Relaxed structures from a DFT study of Br2 adsorbed on bare Mo(110)

They can include metastable forms and reference structures, such as a clean host or a free molecule. Learned potentials proposed many of the starting structures, and made any amorphous part.

A slab (Br2Mo64), relaxed in r2SCAN+rVV10 with the first 32 atoms held:
66
Lattice="10.8912 0 0 -3.6304 10.2683 0 0 0 24" pbc="T T F"
Mo 0.908 1.284 5
Mo 3.63 1.284 5
Mo 6.353 1.284 5
Mo 9.076 1.284 5
Mo 0 3.851 5
Mo 2.723 3.851 5
Mo 5.446 3.851 5
Mo 8.168 3.851 5
Mo -0.908 6.418 5
Mo 1.815 6.418 5
Mo 4.538 6.418 5
Mo 7.261 6.418 5
Mo -1.815 8.985 5
Mo 0.908 8.985 5
Mo 3.63 8.985 5
Mo 6.353 8.985 5
Mo 0 0 7.223
Mo 2.723 0 7.223
Mo 5.446 0 7.223
Mo 8.168 0 7.223
Mo -0.908 2.567 7.223
Mo 1.815 2.567 7.223
Mo 4.538 2.567 7.223
Mo 7.261 2.567 7.223
Mo -1.815 5.134 7.223
Mo 0.908 5.134 7.223
Mo 3.63 5.134 7.223
Mo 6.353 5.134 7.223
Mo -2.723 7.701 7.223
Mo 0 7.701 7.223
Mo 2.723 7.701 7.223
Mo 5.446 7.701 7.223
Mo 0.913 1.283 9.441
Mo 3.635 1.284 9.449
Mo 6.353 1.302 9.437
Mo 8.151 3.844 9.437
Mo 2.722 3.856 9.441
Mo 5.442 3.853 9.448
Mo 4.533 6.416 9.441
Mo 7.261 6.413 9.45
Mo 6.355 8.98 9.441
Mo 9.078 1.282 9.462
Mo -0.005 3.853 9.467
Mo -0.914 6.411 9.463
Mo 1.801 6.427 9.488
Mo -1.81 8.981 9.462
Mo 0.911 8.992 9.463
Mo 3.626 8.988 9.466
Mo 2.663 0.03 11.587
Mo 5.419 0.038 11.603
Mo 8.179 0.007 11.567
Mo 1.809 2.567 11.588
Mo 4.534 2.557 11.577
Mo 7.25 2.574 11.572
Mo 9.98 2.555 11.566
Mo 0.974 5.065 11.621
Mo 3.619 5.142 11.596
Mo 6.361 5.14 11.577
Mo 9.031 5.145 11.604
Mo 2.81 7.662 11.621
Mo 5.444 7.707 11.588
Mo 8.121 7.747 11.588
Mo -3.624 10.264 11.597
Mo -0.048 7.737 11.68
Br -0.446 5.859 13.705
Br 1.589 8.734 13.706

A slab (Br2Mo64), relaxed in rev-vdW-DF2 with the first 32 atoms held:
66
Lattice="10.9054 0 0 -3.6351 10.2817 0 0 0 24.0312" pbc="T T F"
Mo 0.909 1.286 5.007
Mo 3.635 1.286 5.007
Mo 6.361 1.286 5.007
Mo 9.088 1.286 5.007
Mo 0 3.856 5.007
Mo 2.727 3.856 5.007
Mo 5.453 3.856 5.007
Mo 8.179 3.856 5.007
Mo -0.909 6.426 5.007
Mo 1.817 6.426 5.007
Mo 4.544 6.426 5.007
Mo 7.27 6.426 5.007
Mo -1.817 8.997 5.007
Mo 0.909 8.997 5.007
Mo 3.635 8.997 5.007
Mo 6.361 8.997 5.007
Mo 0 0 7.232
Mo 2.727 0 7.232
Mo 5.453 0 7.232
Mo 8.179 0 7.232
Mo -0.909 2.57 7.232
Mo 1.817 2.57 7.232
Mo 4.544 2.57 7.232
Mo 7.27 2.57 7.232
Mo -1.817 5.141 7.232
Mo 0.909 5.141 7.232
Mo 3.635 5.141 7.232
Mo 6.361 5.141 7.232
Mo -2.727 7.711 7.232
Mo 0 7.711 7.232
Mo 2.727 7.711 7.232
Mo 5.453 7.711 7.232
Mo 3.62 1.28 9.449
Mo 2.725 3.835 9.448
Mo 7.271 6.447 9.447
Mo 6.377 9.001 9.449
Mo 0.907 1.284 9.468
Mo 6.353 1.292 9.472
Mo 9.084 1.286 9.462
Mo 0.001 3.855 9.461
Mo 5.449 3.854 9.474
Mo 8.173 3.855 9.472
Mo -0.91 6.427 9.461
Mo 1.823 6.427 9.472
Mo 4.547 6.427 9.474
Mo -1.816 8.997 9.468
Mo 0.912 8.995 9.462
Mo 3.643 8.989 9.471
Mo -0.001 0.001 11.595
Mo 2.727 -0.001 11.595
Mo 8.178 0.008 11.585
Mo 7.342 2.515 11.649
Mo -0.903 2.575 11.603
Mo 1.83 2.571 11.6
Mo 4.516 2.611 11.629
Mo -1.807 5.15 11.593
Mo 0.898 5.132 11.593
Mo 6.406 5.111 11.611
Mo 3.59 5.171 11.612
Mo -0.006 7.706 11.603
Mo 5.48 7.67 11.629
Mo 8.166 7.71 11.6
Mo 2.654 7.767 11.648
Mo 1.818 10.274 11.585
Br 6.014 3.428 13.734
Br 3.98 6.856 13.734

A slab (Br2Mo64), relaxed in vdW-DF2 with the first 32 atoms held:
66
Lattice="11.1831 0 0 -3.7277 10.5435 0 0 0 24.6432" pbc="T T F"
Mo 0.932 1.318 5.134
Mo 3.727 1.318 5.134
Mo 6.523 1.318 5.134
Mo 9.319 1.318 5.134
Mo 0 3.954 5.134
Mo 2.796 3.954 5.134
Mo 5.592 3.954 5.134
Mo 8.387 3.954 5.134
Mo -0.932 6.59 5.134
Mo 1.864 6.59 5.134
Mo 4.66 6.59 5.134
Mo 7.456 6.59 5.134
Mo -1.864 9.226 5.134
Mo 0.932 9.226 5.134
Mo 3.727 9.226 5.134
Mo 6.523 9.226 5.134
Mo 0 0 7.417
Mo 2.796 0 7.417
Mo 5.592 0 7.417
Mo 8.387 0 7.417
Mo -0.932 2.636 7.417
Mo 1.864 2.636 7.417
Mo 4.66 2.636 7.417
Mo 7.456 2.636 7.417
Mo -1.864 5.272 7.417
Mo 0.932 5.272 7.417
Mo 3.727 5.272 7.417
Mo 6.523 5.272 7.417
Mo -2.796 7.907 7.417
Mo 0 7.907 7.417
Mo 2.796 7.907 7.417
Mo 5.592 7.907 7.417
Mo 0.93 1.317 9.712
Mo 3.712 1.317 9.697
Mo 6.515 1.327 9.717
Mo 9.315 1.319 9.705
Mo 2.796 3.934 9.693
Mo 0.003 3.952 9.705
Mo 5.59 3.951 9.726
Mo 8.381 3.951 9.716
Mo -0.935 6.591 9.705
Mo 1.869 6.593 9.716
Mo 4.661 6.592 9.726
Mo 7.455 6.609 9.693
Mo -1.862 9.226 9.712
Mo 0.936 9.224 9.705
Mo 3.737 9.216 9.718
Mo 6.539 9.226 9.697
Mo -0.001 0.006 11.892
Mo 8.389 0.018 11.875
Mo -0.929 2.643 11.9
Mo 1.878 2.63 11.899
Mo 4.613 2.683 11.93
Mo -1.851 5.288 11.885
Mo 0.92 5.255 11.884
Mo 3.677 5.292 11.906
Mo 6.574 5.252 11.906
Mo -0.003 7.901 11.9
Mo 5.638 7.86 11.93
Mo 8.373 7.913 11.898
Mo -0.931 10.537 11.892
Mo 1.862 10.526 11.876
Mo 7.539 2.571 11.951
Mo 2.712 7.973 11.951
Br 6.194 3.485 14.145
Br 4.057 7.058 14.145

A slab (Br2Mo64), relaxed in RPBE with the first 32 atoms held:
66
Lattice="10.9969 0 0 -3.6656 10.3679 0 0 0 24.2328" pbc="T T F"
Mo 0.917 1.297 5.049
Mo 3.665 1.297 5.049
Mo 6.415 1.297 5.049
Mo 9.164 1.297 5.049
Mo 0 3.888 5.049
Mo 2.749 3.888 5.049
Mo 5.499 3.888 5.049
Mo 8.247 3.888 5.049
Mo -0.917 6.48 5.049
Mo 1.833 6.48 5.049
Mo 4.582 6.48 5.049
Mo 7.331 6.48 5.049
Mo -1.833 9.072 5.049
Mo 0.917 9.072 5.049
Mo 3.665 9.072 5.049
Mo 6.415 9.072 5.049
Mo 0 0 7.293
Mo 2.749 0 7.293
Mo 5.499 0 7.293
Mo 8.247 0 7.293
Mo -0.917 2.592 7.293
Mo 1.833 2.592 7.293
Mo 4.582 2.592 7.293
Mo 7.331 2.592 7.293
Mo -1.833 5.184 7.293
Mo 0.917 5.184 7.293
Mo 3.665 5.184 7.293
Mo 6.415 5.184 7.293
Mo -2.749 7.776 7.293
Mo 0 7.776 7.293
Mo 2.749 7.776 7.293
Mo 5.499 7.776 7.293
Mo 3.65 1.291 9.532
Mo 9.159 1.299 9.546
Mo 0.001 3.887 9.544
Mo 2.748 3.868 9.532
Mo -0.918 6.481 9.544
Mo 7.331 6.501 9.531
Mo 0.92 9.07 9.545
Mo 6.429 9.077 9.533
Mo 0.914 1.295 9.55
Mo 6.406 1.303 9.553
Mo 5.495 3.887 9.56
Mo 8.242 3.888 9.555
Mo 1.838 6.481 9.554
Mo 4.584 6.482 9.56
Mo -1.832 9.073 9.55
Mo 3.674 9.066 9.553
Mo 0 0.001 11.688
Mo 2.748 -0.001 11.687
Mo 8.245 0.012 11.676
Mo 7.397 2.541 11.746
Mo -0.914 2.598 11.695
Mo 1.848 2.593 11.692
Mo 4.555 2.635 11.723
Mo -1.825 5.193 11.685
Mo 0.906 5.176 11.685
Mo 3.621 5.216 11.71
Mo 6.457 5.154 11.709
Mo 5.523 7.733 11.724
Mo -0.003 7.77 11.695
Mo 2.681 7.829 11.745
Mo 8.231 7.776 11.692
Mo 1.834 10.357 11.676
Br 6.072 3.442 13.871
Br 4 6.937 13.873
